Relaxed surfaces of TiTeSe (P21/m)

Miller indices refer to the conventional cell with roughly a = 6.3 Å, b = 3.7 Å, c = 6.5 Å, beta = 90.3°. A slab's termination, or an adsorbate's site, needn't be the most stable one. Unless it was free, the lattice is the bulk crystal's, which may come from another functional.

A (001) slab (4 Se, 4 Te and 4 Ti atoms), relaxed in r2SCAN+D4:
12
Lattice="3.6528 0 0 0 6.3692 0 0 0 24.7345" pbc="T T F"
Te 2.74 2.677 7.323
Se 0.913 5.833 7.568
Ti 2.74 4.872 9.037
Ti 0.913 1.514 9.086
Se 2.74 0.55 10.553
Te 0.913 3.709 10.78
Te 2.74 2.383 13.954
Se 0.913 5.542 14.182
Ti 2.74 4.579 15.649
Ti 0.913 1.22 15.697
Se 2.74 0.26 17.166
Te 0.913 3.416 17.412
